Relaxed point defects in ZrTe4 (I41/a)

Each is one defect in a periodic cell, named by the atoms that it adds and removes. Nearby atoms may have rearranged, and its site needn't be the most stable one. Unless it was free, the lattice is the bulk crystal's, which may come from another functional.

One Zr vacancy (Te40Zr9, charge -2, atomic moments summing to 1.2 μB), loosely relaxed in r2SCAN:
49
Lattice="3.4765 10.4294 6.7534 10.4294 -3.4765 6.7534 3.4765 10.4294 -6.7534" pbc="T T T"
Te 4.863 11.182 -3.756
Zr 3.42 6.834 -3.398
Te 6.165 8.041 -2.807
Te 6.181 15.292 -2.622
Te 2.729 8.163 -0.819
Te 9.683 8.251 -0.728
Te 4.154 5.797 -0.61
Zr 6.935 6.99 -0.013
Zr 6.984 14.177 0.097
Te 7.926 17.475 0.418
Te 5.86 2.869 0.51
Te 8.033 11.222 0.638
Te 5.693 9.749 0.695
Te 8.234 4.321 0.811
Te 12.801 9.715 0.795
Te 13.099 6.143 2.516
Te 7.883 0.71 2.591
Te 8.192 7.677 2.584
Te 5.767 6.323 2.743
Te 12.855 13.179 2.659
Te 5.799 13.149 2.849
Te 8.192 14.577 2.802
Zr 6.982 3.545 3.39
Zr 6.959 10.386 3.372
Zr 13.904 10.397 3.392
Te 9.762 11.459 3.916
Te 11.188 9.092 4.003
Te 11.11 2.121 4.12
Te 4.142 2.511 4.112
Te 9.824 4.576 4.08
Te 11.146 16.16 4.125
Te 4.177 9.677 4.292
Te 7.624 8.923 5.932
Te 14.565 16.333 5.893
Te 7.77 2.16 6
Te 12.958 11.571 6.027
Te 6.355 4.547 6.183
Te 14.625 9.378 6.162
Te 6.777 11.486 6.238
Zr 10.507 3.381 6.747
Zr 10.142 10.436 6.654
Te 9.27 6.127 7.406
Te 11.539 7.756 7.443
Te 11.715 0.612 7.469
Te 15.825 13.133 7.623
Te 11.677 4.307 9.445
Te 8.979 9.738 9.379
Zr 10.372 7.025 10.126
Te 13.131 8.387 10.375

One Zr vacancy (Te40Zr9, charge -4), relaxed in r2SCAN:
49
Lattice="3.4765 10.4294 6.7534 10.4294 -3.4765 6.7534 3.4765 10.4294 -6.7534" pbc="T T T"
Te 4.698 11.172 -3.867
Zr 3.499 6.886 -3.379
Te 6.14 8.284 -2.65
Te 6.254 15.233 -2.703
Te 2.724 8.15 -0.875
Te 9.727 8.216 -0.677
Te 4.241 5.79 -0.611
Zr 6.939 7.05 0.025
Zr 6.945 13.953 -0.02
Te 5.785 2.709 0.645
Te 8.109 4.242 0.64
Te 8.056 11.193 0.574
Te 12.734 9.803 0.733
Te 5.69 16.657 0.737
Te 8.105 17.946 0.673
Te 5.625 9.714 0.952
Te 8.073 0.69 2.725
Te 5.824 6.258 2.713
Te 8.239 7.629 2.663
Te 5.726 13.11 2.682
Te 12.729 13.236 2.658
Te 8.111 14.572 2.684
Te 12.753 6.214 2.819
Zr 6.959 3.481 3.375
Zr 7.023 10.399 3.384
Zr 13.872 10.498 3.381
Te 4.124 9.188 3.783
Te 4.149 2.407 4.025
Te 9.77 4.561 3.996
Te 11.125 2.154 4.062
Te 11.241 9.077 4.126
Te 9.8 11.465 4.075
Te 11.051 16.319 4.062
Te 14.665 9.248 5.878
Te 6.343 11.569 5.931
Te 14.499 16.239 5.94
Te 7.686 2.274 6.045
Te 6.245 4.685 6.085
Te 7.638 9.162 6.093
Te 13.125 11.602 6.147
Zr 10.444 3.452 6.719
Zr 10.436 10.327 6.793
Te 9.332 6.197 7.317
Te 11.647 0.712 7.479
Te 11.77 7.677 7.731
Te 11.643 4.254 9.436
Te 9.134 9.748 9.418
Zr 10.344 6.97 10.137
Te 13.256 8.17 10.548

One Zr vacancy (Te40Zr9, charge -1, atomic moments summing to 0.6 μB), relaxed in r2SCAN:
49
Lattice="3.4765 10.4294 6.7534 10.4294 -3.4765 6.7534 3.4765 10.4294 -6.7534" pbc="T T T"
Te 4.534 11.331 -4.17
Zr 3.488 6.83 -3.348
Te 6.109 8.23 -2.709
Te 6.236 15.261 -2.62
Te 2.729 8.062 -0.681
Te 9.735 8.286 -0.704
Te 4.239 5.743 -0.643
Zr 6.978 7.015 -0.039
Zr 7.001 14.037 0.062
Te 8.013 17.841 0.528
Te 12.808 9.887 0.565
Te 8.053 11.167 0.616
Te 5.775 2.749 0.654
Te 8.128 4.229 0.706
Te 5.677 9.719 0.716
Te 5.585 16.609 0.844
Te 12.932 6.021 2.453
Te 8.231 7.64 2.587
Te 8.045 0.685 2.696
Te 5.828 6.279 2.706
Te 12.65 13.257 2.719
Te 8.226 14.56 2.749
Te 5.819 13.133 2.806
Zr 6.946 3.477 3.426
Zr 6.964 10.337 3.372
Zr 13.873 10.536 3.406
Te 11.269 9.112 4.047
Te 4.133 9.268 3.953
Te 9.765 11.426 3.98
Te 11.089 16.345 3.983
Te 11.128 2.115 4.128
Te 4.111 2.424 4.122
Te 9.776 4.524 4.11
Te 14.43 16.263 5.933
Te 7.635 9.067 6.043
Te 6.464 11.546 5.961
Te 6.279 4.719 6.149
Te 14.652 9.368 6.112
Te 13.1 11.654 6.095
Te 7.669 2.195 6.152
Zr 10.37 10.361 6.71
Zr 10.407 3.374 6.798
Te 9.346 6.226 7.36
Te 11.716 7.695 7.488
Te 11.738 0.742 7.57
Te 9.127 9.745 9.342
Te 11.583 4.252 9.543
Zr 10.416 7.045 10.123
Te 13.238 8.15 10.705

One Zr vacancy (Te40Zr9, charge -3, atomic moments summing to 0.6 μB), relaxed in r2SCAN:
49
Lattice="3.4765 10.4294 6.7534 10.4294 -3.4765 6.7534 3.4765 10.4294 -6.7534" pbc="T T T"
Te 4.846 11.189 -3.802
Zr 3.399 6.793 -3.398
Te 6.136 8.023 -2.821
Te 6.193 15.35 -2.694
Te 2.728 8.1 -0.804
Te 9.674 8.277 -0.704
Te 4.179 5.738 -0.637
Zr 6.933 6.987 -0.036
Zr 7.002 14.237 0.061
Te 5.845 2.796 0.449
Te 7.861 17.513 0.412
Te 8.044 11.251 0.6
Te 5.71 9.758 0.665
Te 8.206 4.311 0.798
Te 12.763 9.737 0.817
Te 7.821 0.728 2.645
Te 13.067 6.124 2.593
Te 8.182 7.662 2.561
Te 5.739 6.335 2.715
Te 12.815 13.169 2.665
Te 5.84 13.156 2.837
Te 8.237 14.571 2.757
Zr 6.942 10.36 3.339
Zr 6.941 3.554 3.368
Zr 13.901 10.437 3.406
Te 9.779 11.333 3.953
Te 11.083 2.088 4.142
Te 4.115 2.53 4.082
Te 9.794 4.541 4.071
Te 11.248 8.993 4.105
Te 11.166 16.171 4.097
Te 4.133 9.712 4.182
Te 7.611 8.909 5.942
Te 14.575 16.367 5.917
Te 7.732 2.213 6.038
Te 6.334 4.618 6.094
Te 14.722 9.42 6.1
Te 12.969 11.56 6.076
Te 6.749 11.48 6.178
Zr 10.212 10.344 6.7
Zr 10.489 3.406 6.767
Te 9.394 6.12 7.358
Te 11.685 0.617 7.485
Te 15.781 13.122 7.63
Te 11.753 7.751 7.711
Te 8.943 9.705 9.354
Te 11.668 4.302 9.52
Zr 10.392 7.035 10.14
Te 13.139 8.567 10.427

One Te vacancy (Te39Zr10, charge +2), loosely relaxed in r2SCAN:
49
Lattice="3.4765 10.4294 6.7534 10.4294 -3.4765 6.7534 3.4765 10.4294 -6.7534" pbc="T T T"
Te 3.408 9.65 -4.242
Zr 3.382 6.845 -3.252
Te 6.196 8.048 -2.694
Te 9.745 8.274 -0.809
Te 4.165 5.858 -0.541
Zr 7.027 6.977 0.01
Zr 6.908 13.862 -0.006
Te 5.694 2.791 0.734
Te 8.121 4.109 0.697
Te 5.766 9.7 0.657
Te 8.118 11.143 0.69
Te 5.668 16.647 0.724
Te 8.034 18.238 0.736
Te 13.032 9.604 0.835
Te 8.322 7.733 2.595
Te 8.029 0.67 2.701
Te 5.674 13.15 2.651
Te 12.489 13.275 2.666
Te 5.953 6.319 2.773
Te 8.048 14.571 2.785
Zr 6.902 10.388 3.345
Zr 13.996 10.88 3.347
Zr 6.923 3.449 3.413
Te 4.082 9.194 3.852
Te 11.279 9.412 4.048
Te 11.037 2.214 4.105
Te 4.096 2.259 4.06
Te 9.763 4.652 4.085
Te 2.937 4.751 4.093
Te 9.636 11.63 4.067
Te 11.113 16.153 4.135
Te 14.62 9.244 5.778
Te 7.641 9.134 5.959
Te 7.641 2.202 6.051
Te 6.209 4.561 6.121
Te 13.086 4.706 6.068
Te 6.212 11.495 6.193
Te 13.262 11.642 6.222
Te 14.53 16.284 6.171
Zr 10.402 10.453 6.729
Zr 10.356 3.446 6.752
Te 9.164 6.214 7.418
Te 11.519 7.652 7.42
Te 11.821 0.784 7.457
Te 9.124 9.691 9.362
Te 11.483 4.104 9.494
Zr 10.355 6.955 10.114
Te 13.142 8.159 10.652
Zr 13.865 6.924 13.189

One Te vacancy (Te39Zr10, charge -2), relaxed in r2SCAN:
49
Lattice="3.4765 10.4294 6.7534 10.4294 -3.4765 6.7534 3.4765 10.4294 -6.7534" pbc="T T T"
Te 3.482 10.431 -3.963
Zr 3.438 7.231 -3.403
Te 6.284 8.112 -2.838
Te 7.632 12.68 -2.633
Te 6.188 15.032 -2.642
Te 4.162 5.961 -0.768
Te 9.652 8.251 -0.8
Te 4.258 12.556 -0.641
Zr 6.999 6.965 -0.064
Zr 6.953 13.947 0.062
Te 12.843 9.627 0.581
Te 5.84 9.719 0.631
Te 8.013 18.194 0.587
Te 5.76 2.788 0.685
Te 8.171 4.159 0.694
Te 8.167 11.231 0.78
Te 5.673 16.681 0.757
Te 8.118 0.705 2.639
Te 5.793 6.236 2.629
Te 8.175 7.681 2.635
Te 12.711 13.032 2.734
Te 8.142 14.777 2.735
Te 5.809 13.264 2.782
Zr 13.936 10.148 3.345
Zr 6.955 3.472 3.391
Zr 6.922 10.434 3.4
Te 4.137 9.21 3.902
Te 11.099 9.253 3.918
Te 11.184 2.342 4.115
Te 9.743 4.697 4.127
Te 9.686 11.649 4.071
Te 11.17 16.148 4.079
Te 7.744 9.142 5.957
Te 13.232 11.428 5.992
Te 7.698 2.289 6.08
Te 6.224 4.656 6.08
Te 13.132 4.833 6.117
Te 6.213 11.492 6.208
Te 14.661 16.339 6.208
Zr 3.488 10.443 6.547
Zr 10.397 10.407 6.687
Zr 10.435 3.439 6.816
Te 11.538 7.655 7.39
Te 11.705 0.723 7.513
Te 9.207 6.143 7.536
Te 9.208 9.697 9.384
Te 11.568 4.117 9.546
Zr 10.457 6.943 10.156
Te 13.233 8.183 10.643

One Te vacancy (Te39Zr10, charge -1, atomic moments summing to 0.6 μB), relaxed in r2SCAN:
49
Lattice="3.4765 10.4294 6.7534 10.4294 -3.4765 6.7534 3.4765 10.4294 -6.7534" pbc="T T T"
Te 3.486 10.434 -3.97
Zr 3.446 7.24 -3.408
Te 6.301 8.1 -2.829
Te 7.625 12.681 -2.63
Te 6.192 15.031 -2.634
Te 4.16 5.959 -0.772
Te 9.687 8.244 -0.782
Te 4.244 12.539 -0.646
Zr 6.989 6.95 -0.055
Zr 6.932 13.942 0.059
Te 5.856 9.738 0.624
Te 12.833 9.66 0.561
Te 8.03 18.165 0.575
Te 5.752 2.8 0.697
Te 8.174 4.15 0.705
Te 8.192 11.22 0.773
Te 5.672 16.723 0.75
Te 8.13 0.707 2.647
Te 5.778 6.236 2.636
Te 8.157 7.671 2.644
Te 12.735 13.032 2.722
Te 8.117 14.775 2.726
Te 5.787 13.263 2.765
Zr 13.93 10.138 3.342
Zr 6.954 3.474 3.397
Zr 6.939 10.448 3.395
Te 4.145 9.216 3.886
Te 11.081 9.268 3.926
Te 11.182 2.342 4.117
Te 9.756 4.696 4.132
Te 9.691 11.672 4.093
Te 11.164 16.126 4.095
Te 7.704 9.151 5.967
Te 13.238 11.429 5.994
Te 7.675 2.289 6.093
Te 6.238 4.661 6.093
Te 13.144 4.845 6.109
Te 6.245 11.506 6.207
Te 14.627 16.322 6.206
Zr 3.486 10.44 6.538
Zr 10.406 10.425 6.697
Zr 10.453 3.44 6.813
Te 11.524 7.634 7.389
Te 11.715 0.673 7.51
Te 9.183 6.161 7.525
Te 9.222 9.709 9.389
Te 11.586 4.118 9.532
Zr 10.437 6.934 10.153
Te 13.233 8.166 10.629

One interstitial Zr atom (Te40Zr11, charge +2), loosely relaxed in r2SCAN:
51
Lattice="3.4765 10.4294 6.7534 10.4294 -3.4765 6.7534 3.4765 10.4294 -6.7534" pbc="T T T"
Te 4.581 11.125 -4.034
Zr 3.528 6.895 -3.299
Te 6.356 8.236 -2.738
Te 7.682 12.493 -2.595
Te 6.316 14.89 -2.617
Te 4.193 5.798 -0.559
Te 2.872 8.234 -0.646
Te 9.775 7.949 -0.517
Zr 6.858 7.084 -0.119
Zr 6.922 13.719 0.095
Te 5.725 9.88 0.531
Te 6.088 16.606 0.649
Te 8.446 18.09 0.574
Te 12.626 9.625 0.684
Te 5.733 2.736 0.753
Te 7.956 4.37 0.839
Te 8.228 11.09 0.83
Te 12.717 13.201 2.537
Te 12.757 6.054 2.57
Te 7.746 7.88 2.704
Te 5.579 13.204 2.651
Te 8.028 14.45 2.919
Te 5.323 6.012 3.127
Zr 13.819 10.425 3.319
Zr 6.9 10.61 3.41
Zr 6.917 3.391 3.458
Te 11.352 2.518 3.959
Te 4.167 9.315 4.033
Te 9.78 11.621 4.037
Te 11.13 9.209 4.13
Te 11.071 16.191 4.074
Te 9.235 5.012 4.304
Zr 7.121 6.825 5.296
Te 7.826 2.084 5.943
Te 13.251 11.856 5.886
Te 14.637 16 6.03
Te 14.498 9.386 6.053
Te 6.154 11.756 6.129
Te 7.818 9.501 6.201
Te 6.242 4.305 6.432
Zr 10.466 3.54 6.615
Zr 17.362 17.336 6.733
Zr 10.643 10.539 6.766
Te 11.511 0.649 7.314
Te 11.595 7.661 7.432
Te 9.217 6.23 7.568
Te 11.631 4.154 9.35
Te 11.937 11.258 9.359
Te 9.576 9.804 9.584
Zr 10.443 6.912 10.222
Te 13.137 8.158 10.878

One interstitial Zr atom (Te40Zr11, charge +4), relaxed in r2SCAN:
51
Lattice="3.4765 10.4294 6.7534 10.4294 -3.4765 6.7534 3.4765 10.4294 -6.7534" pbc="T T T"
Te 4.717 11.21 -4.077
Zr 3.4 6.822 -3.412
Te 6.118 7.966 -2.772
Te 6.111 14.933 -2.588
Te 2.803 8.045 -0.784
Te 9.574 7.998 -0.768
Te 4.076 5.593 -0.716
Zr 6.821 6.809 0
Zr 6.966 13.839 0.082
Te 7.877 18.202 0.465
Te 5.815 9.7 0.604
Te 5.865 2.774 0.674
Te 8.227 4.227 0.701
Te 5.639 16.587 0.728
Te 12.416 9.755 0.838
Te 8.198 11.086 0.782
Zr 10.435 17.362 1.409
Te 5.538 6.217 2.579
Te 12.833 6.229 2.717
Te 7.964 7.552 2.696
Te 12.783 13.283 2.681
Te 8.249 14.566 2.667
Te 5.828 13.174 2.8
Te 8.074 0.762 2.871
Zr 7.002 3.644 3.349
Zr 6.934 10.367 3.383
Zr 13.755 10.32 3.461
Te 11.386 15.935 3.78
Te 11.04 2.162 4.026
Te 9.842 4.641 3.977
Te 4.087 9.477 4.031
Te 9.712 11.489 4.125
Te 4.307 2.323 4.163
Te 11.04 9.077 4.184
Te 14.719 16.241 5.976
Te 7.623 2.535 6.095
Te 6.331 11.56 6.126
Te 13.196 11.599 6.121
Te 6.148 4.896 6.156
Te 7.696 9.132 6.174
Te 14.55 9.195 6.237
Zr 10.492 3.417 6.69
Zr 10.397 -3.196 6.77
Zr 10.459 10.392 6.814
Te 9.547 6.216 7.246
Te 11.947 7.757 7.417
Te 11.382 0.604 7.475
Te 11.73 4.182 9.373
Te 9.21 9.678 9.389
Zr 10.631 6.993 10.076
Te 13.224 8.45 10.837

One interstitial Zr atom (Te40Zr11, charge -2), loosely relaxed in r2SCAN:
51
Lattice="3.4765 10.4294 6.7534 10.4294 -3.4765 6.7534 3.4765 10.4294 -6.7534" pbc="T T T"
Te 4.653 11.17 -4.014
Zr 3.485 6.914 -3.278
Te 7.576 12.615 -2.705
Te 6.287 8.199 -2.58
Te 6.138 14.967 -2.564
Te 4.215 5.821 -0.601
Te 9.774 8.097 -0.631
Te 2.781 8.201 -0.583
Zr 6.921 7.03 0.109
Zr 6.782 13.764 0.06
Te 12.766 9.686 0.628
Te 6.083 16.707 0.65
Te 8.495 18.135 0.642
Te 5.793 2.707 0.708
Te 5.643 9.773 0.687
Te 8.089 11.139 0.707
Te 8.105 4.268 0.808
Te 12.808 6.123 2.597
Te 8.203 8.018 2.629
Te 5.59 13.141 2.663
Te 12.636 13.219 2.697
Te 5.622 5.938 2.808
Te 7.997 14.479 2.87
Zr 6.946 3.415 3.449
Zr 6.922 10.446 3.412
Zr 13.871 10.469 3.368
Te 11.358 2.446 4.049
Te 9.793 11.647 3.97
Te 4.319 9.057 4.113
Te 11.242 9.283 4.148
Te 11.074 16.202 4.204
Te 9.292 5.051 4.343
Zr 7.068 6.871 5.127
Te 7.754 2.113 6.029
Te 7.947 9.369 6.048
Te 6.046 11.726 5.982
Te 13.281 11.787 6.016
Te 14.431 9.247 6.14
Te 14.629 16.13 6.077
Te 6.078 4.38 6.208
Zr 10.372 3.554 6.704
Zr 3.557 10.407 6.705
Zr 10.618 10.503 6.747
Te 11.461 7.573 7.376
Te 11.591 0.827 7.475
Te 9.025 6.205 7.605
Te 11.548 4.213 9.399
Te 11.874 11.185 9.39
Te 9.47 9.806 9.529
Zr 10.403 6.937 10.19
Te 13.149 7.957 10.745

One interstitial Zr atom (Te40Zr11, charge -4), relaxed in r2SCAN:
51
Lattice="3.4765 10.4294 6.7534 10.4294 -3.4765 6.7534 3.4765 10.4294 -6.7534" pbc="T T T"
Te 4.798 11.011 -4.138
Zr 3.397 7.162 -3.428
Te 6.372 7.952 -2.8
Te 6.263 14.943 -2.761
Te 4.295 12.448 -0.804
Te 4.09 6.033 -0.677
Te 9.691 8.04 -0.727
Zr 6.966 13.849 -0.007
Zr 6.955 6.954 0.056
Te 5.753 16.709 0.511
Te 6.007 9.537 0.63
Te 12.826 9.624 0.697
Te 8.091 18.212 0.696
Te 5.767 2.815 0.784
Te 8.187 4.153 0.797
Te 8.686 11.592 0.927
Zr 10.455 13.922 1.748
Te 12.637 6.399 2.614
Te 5.612 13.005 2.555
Te 8.173 0.755 2.731
Te 5.75 6.209 2.719
Te 12.936 12.921 2.683
Te 7.973 14.918 2.695
Te 5.79 -0.692 2.804
Te 8.132 7.652 2.824
Zr 14.03 10.236 3.33
Zr 7.104 10.563 3.282
Zr 6.977 3.486 3.495
Te 11.03 9.449 3.941
Te 4.239 2.114 4.033
Te 11.162 2.449 3.985
Te 9.71 4.853 4.034
Te 4.311 9.332 3.965
Te 9.748 11.938 4.216
Te 11.158 15.905 4.227
Te 13.148 4.961 5.943
Te 8.069 2.235 5.986
Te 5.899 4.744 5.986
Te 7.746 9.389 6.008
Te 6.241 11.729 6.036
Te 14.672 16.125 6.039
Te 13.346 11.377 6.068
Zr 10.479 3.558 6.744
Zr 3.504 10.443 6.668
Zr 10.478 10.449 6.798
Te 11.691 0.705 7.276
Te 11.419 7.869 7.381
Te 8.751 5.815 7.687
Te 11.818 4.406 9.319
Zr 10.329 6.847 10.046
Te 13.118 8.07 10.717

One interstitial Zr atom (Te40Zr11, charge +1, atomic moments summing to 0.6 μB), loosely relaxed in r2SCAN:
51
Lattice="3.4765 10.4294 6.7534 10.4294 -3.4765 6.7534 3.4765 10.4294 -6.7534" pbc="T T T"
Te 4.602 11.132 -4.031
Zr 3.53 6.89 -3.311
Te 7.614 12.55 -2.663
Te 6.204 14.918 -2.668
Te 6.306 8.193 -2.611
Te 4.174 5.762 -0.602
Te 9.734 8.001 -0.563
Te 2.844 8.19 -0.641
Zr 6.857 7.006 0.044
Zr 6.835 13.747 0.042
Zr 6.944 20.821 -0.011
Te 5.713 9.81 0.646
Te 6.099 16.657 0.617
Te 8.487 18.119 0.57
Te 5.786 2.731 0.744
Te 12.635 9.654 0.662
Te 8.074 4.29 0.815
Te 8.166 11.131 0.771
Te 12.765 6.072 2.599
Te 5.571 13.201 2.645
Te 12.709 13.208 2.596
Te 7.992 7.985 2.716
Te 5.555 6.011 2.911
Te 8.017 14.455 2.865
Zr 13.843 10.426 3.33
Zr 6.911 10.593 3.421
Zr 6.93 3.402 3.451
Te 11.34 2.516 3.963
Te 9.794 11.61 4.047
Te 11.179 9.216 4.145
Te 4.201 9.255 4.095
Te 11.063 16.178 4.156
Te 9.281 4.992 4.304
Zr 7.169 6.887 5.221
Te 13.29 11.804 5.938
Te 7.759 2.098 6.008
Te 14.629 16.061 6.048
Te 14.442 9.294 6.097
Te 6.148 11.789 6.101
Te 7.815 9.516 6.222
Te 6.155 4.353 6.29
Zr 10.435 3.536 6.649
Zr 10.663 10.522 6.783
Te 11.523 0.676 7.324
Te 11.519 7.609 7.405
Te 9.122 6.208 7.568
Te 11.602 4.191 9.367
Te 11.936 11.24 9.402
Te 9.552 9.819 9.586
Zr 10.393 6.924 10.211
Te 13.131 8.096 10.828

One interstitial Zr atom (Te40Zr11, charge +3, atomic moments summing to 0.6 μB), relaxed in r2SCAN:
51
Lattice="3.4765 10.4294 6.7534 10.4294 -3.4765 6.7534 3.4765 10.4294 -6.7534" pbc="T T T"
Te 4.693 11.166 -4.106
Zr 3.416 6.839 -3.399
Te 6.156 7.963 -2.75
Te 6.175 15.028 -2.644
Te 9.617 7.992 -0.757
Te 2.803 8.094 -0.786
Te 4.086 5.65 -0.68
Zr 6.852 6.851 0.006
Zr 6.95 13.851 0.057
Te 5.819 9.699 0.612
Te 7.886 18.231 0.568
Te 5.817 2.793 0.677
Te 8.194 4.212 0.69
Te 5.649 16.536 0.742
Te 12.486 9.753 0.821
Te 8.198 11.097 0.759
Te 5.599 6.262 2.611
Te 12.775 6.237 2.729
Te 8.035 7.575 2.689
Te 12.768 13.283 2.672
Te 8.21 14.557 2.692
Te 8.062 0.76 2.828
Te 5.792 13.159 2.764
Zr 6.987 3.62 3.359
Zr 13.824 10.338 3.449
Zr 6.939 10.371 3.379
Te 11.298 15.953 3.784
Te 11.064 2.155 4.042
Te 9.836 4.626 3.993
Te 4.096 9.424 4.029
Te 4.279 2.348 4.15
Te 9.721 11.5 4.13
Te 11.072 9.097 4.174
Te 14.693 16.188 5.985
Te 7.643 2.505 6.085
Te 6.164 4.87 6.145
Te 14.622 9.206 6.146
Te 6.293 11.562 6.097
Te 13.182 11.562 6.092
Te 7.712 9.152 6.158
Zr 10.516 3.399 6.698
Zr 10.369 -3.269 6.753
Zr 10.446 10.424 6.829
Te 9.544 6.177 7.262
Te 11.452 0.61 7.473
Te 11.832 7.791 7.512
Zr 6.972 6.962 8.1
Te 11.715 4.177 9.397
Te 9.182 9.683 9.432
Zr 10.549 6.96 10.094
Te 13.196 8.37 10.837

One interstitial Zr atom (Te40Zr11, charge -1, atomic moments summing to 0.6 μB), loosely relaxed in r2SCAN:
51
Lattice="3.4765 10.4294 6.7534 10.4294 -3.4765 6.7534 3.4765 10.4294 -6.7534" pbc="T T T"
Te 4.635 11.155 -4.038
Zr 3.49 6.905 -3.28
Te 7.574 12.622 -2.701
Te 6.293 8.18 -2.583
Te 6.143 14.975 -2.583
Te 4.2 5.811 -0.593
Te 9.767 8.09 -0.619
Te 2.796 8.202 -0.597
Zr 6.779 13.763 0.049
Zr 6.926 7.009 0.108
Te 12.742 9.69 0.62
Te 6.076 16.698 0.643
Te 8.493 18.122 0.617
Te 5.801 2.715 0.719
Te 5.662 9.759 0.696
Te 8.095 11.142 0.714
Te 8.123 4.252 0.799
Te 12.791 6.106 2.594
Te 8.184 8.04 2.662
Te 5.583 13.159 2.657
Te 12.662 13.219 2.668
Te 5.633 5.94 2.799
Te 7.994 14.477 2.866
Zr 6.94 3.417 3.447
Zr 6.915 10.476 3.413
Zr 13.876 10.46 3.355
Te 11.352 2.456 4.045
Te 9.796 11.64 3.999
Te 4.27 9.112 4.107
Te 11.242 9.283 4.148
Te 11.076 16.184 4.2
Te 9.301 5.024 4.326
Zr 7.108 6.87 5.113
Te 7.739 2.107 6.035
Te 6.105 11.737 6.014
Te 13.306 11.774 6.018
Te 14.421 9.236 6.125
Te 7.877 9.426 6.125
Te 14.617 16.119 6.085
Te 6.103 4.364 6.242
Zr 10.391 3.555 6.695
Zr 3.517 10.383 6.712
Zr 10.642 10.515 6.759
Te 11.589 0.788 7.43
Te 11.457 7.582 7.378
Te 9.026 6.212 7.585
Te 11.554 4.226 9.388
Te 11.888 11.2 9.4
Te 9.486 9.816 9.541
Zr 10.384 6.941 10.196
Te 13.14 7.985 10.755

One interstitial Zr atom (Te40Zr11, charge -3, atomic moments summing to 0.6 μB), relaxed in r2SCAN:
51
Lattice="3.4765 10.4294 6.7534 10.4294 -3.4765 6.7534 3.4765 10.4294 -6.7534" pbc="T T T"
Te 4.802 11 -4.135
Zr 3.403 7.175 -3.419
Te 6.373 7.952 -2.812
Te 6.257 14.949 -2.768
Te 4.288 12.442 -0.818
Te 4.079 6.044 -0.658
Te 9.682 8.045 -0.731
Zr 6.959 13.847 -0.038
Zr 6.949 6.975 0.059
Te 5.757 16.71 0.531
Te 5.98 9.538 0.643
Te 12.838 9.63 0.716
Te 8.088 18.209 0.712
Te 5.771 2.809 0.816
Te 8.179 4.156 0.82
Te 8.657 11.586 0.919
Zr 10.45 13.922 1.695
Te 5.611 13.063 2.526
Te 12.639 6.41 2.613
Te 8.167 0.756 2.721
Te 5.78 6.217 2.713
Te 5.784 -0.686 2.794
Te 8.159 7.66 2.804
Te 12.986 13.007 2.763
Te 7.912 14.827 2.78
Zr 14.038 10.229 3.338
Zr 7.098 10.536 3.282
Zr 6.975 3.486 3.513
Te 11.058 9.448 3.941
Te 4.221 2.123 4.034
Te 11.175 2.462 3.974
Te 9.725 4.853 4.028
Te 4.278 9.304 3.957
Te 9.774 11.914 4.204
Te 11.131 15.912 4.214
Te 13.149 4.967 5.932
Te 8.075 2.194 5.987
Te 5.882 4.775 5.989
Te 7.747 9.376 6.016
Te 6.245 11.709 5.992
Te 14.662 16.14 6.005
Te 13.361 11.37 6.087
Zr 10.473 3.561 6.71
Zr 3.501 10.441 6.669
Zr 10.489 10.43 6.807
Te 11.69 0.71 7.286
Te 11.444 7.864 7.399
Te 8.773 5.822 7.67
Te 11.805 4.338 9.294
Zr 10.321 6.873 10.044
Te 13.132 8.091 10.72

One interstitial Te atom (Te41Zr10, charge +2), relaxed in r2SCAN:
51
Lattice="3.4765 10.4294 6.7534 10.4294 -3.4765 6.7534 3.4765 10.4294 -6.7534" pbc="T T T"
Te 4.346 11.314 -4.127
Zr 3.756 6.873 -3.274
Te 6.206 15.189 -2.746
Te 7.582 12.767 -2.628
Te 6.165 8.501 -2.481
Te 4.387 5.637 -0.695
Te 9.771 8.278 -0.679
Te 2.697 7.811 -0.6
Zr 7.009 13.938 0.022
Zr 6.867 20.442 -0.001
Zr 6.953 7.107 0.056
Te 8.017 4.205 0.617
Te 7.962 11.087 0.688
Te 6 16.807 0.699
Te 5.707 2.683 0.803
Te 5.544 9.72 0.839
Te 8.475 18.107 0.803
Te 12.502 9.018 0.979
Te 1.502 4.353 1.125
Te 5.825 6.223 2.704
Te 8.194 7.643 2.697
Te 5.873 13.183 2.742
Te 8.289 14.521 2.671
Te 8.169 0.698 2.768
Te 12.691 5.957 2.814
Te 12.451 13.224 2.791
Zr 6.936 3.454 3.42
Zr 6.828 10.275 3.443
Te 11.342 2.116 3.486
Zr 13.756 10.558 3.532
Te 4.106 8.849 4.03
Te 11.061 16.565 4.018
Te 9.645 11.432 4.093
Te 9.79 4.37 4.184
Te 11.143 9.128 4.287
Te 10.218 0.446 5.669
Te 6.204 4.799 6.049
Te 6.086 11.422 6.062
Te 14.394 16.202 6.088
Te 7.461 2.356 6.193
Te 7.69 9.17 6.192
Te 14.623 9.42 6.151
Te 13.192 11.788 6.168
Zr 10.474 10.406 6.845
Zr 10.316 3.238 6.949
Te 9.338 6.214 7.352
Te 11.725 7.606 7.521
Te 9.246 9.75 9.468
Te 11.416 4.147 9.616
Zr 10.429 7.004 10.114
Te 13.269 7.832 10.83
